La2AlAs3 (P-6m2)

This crystal was built from Y2GaAs3 (P-6m2; itself a randomly generated crystal) by replacing Ga by Al, then replacing Y by La.

How was it computed?
VASP relaxed the cell in PBEsol, with PBE PAW potentials (Al, As, La), a 450 eV cutoff, Gaussian smearing of 0.1 eV. That geometry also served for r2SCAN (VASP). A copy was also relaxed with the machine-learned potential PET-MAD-S 1.6.

Computing times, on virtual CPUs of a shared server
Method | k-points | One run
PBEsol (VASP) | 12×12×4 | 3.6 min on 1 CPU
r2SCAN (VASP) | 12×12×4 | 12 min on 1 CPU
PET-MAD-S 1.6 | n/a | under 1 s on 1 CPU
One run is the wall time to compute the 6-atom cell from scratch, at fixed geometry with those k-points, plus any analysis of its bands, orbitals and charges, which differs between methods.

A machine-learned potential finds that this structure, once disturbed, distorts and gains at least 111 meV per atom. The density of states is a broadened average over interpolated bands, and can be 20% or more from the value at the Fermi level itself.

What does the calculation predict?
Method | Formation energy (eV/atom) | Volume per atom (Å³) | Density of states at E_F (states/eV per atom)
PBEsol | −0.856 | 25.40 | 0.51
PET-MAD-S 1.6 | −1.012 | 26.15 | n/a
r2SCAN | n/a | n/a | 0.36

It has no band gap in PBEsol.

What is known of its stability?
At 0 K, PET-MAD-S 1.6 finds it unstable, with imaginary vibration at the zone centre (down to 37i cm⁻¹).

Where are the atoms?
The crystal is hexagonal (P-6m2). Its primitive cell in extended XYZ format, in Å:
6
Lattice="4.0803 0 0 -2.0401 3.5336 0 0 0 10.5701" pbc="T T T"
Al 2.04 1.178 5.285
As 0 0 0
As 0 2.356 3.796
As 0 2.356 6.774
La 2.04 1.178 1.924
La 2.04 1.178 8.646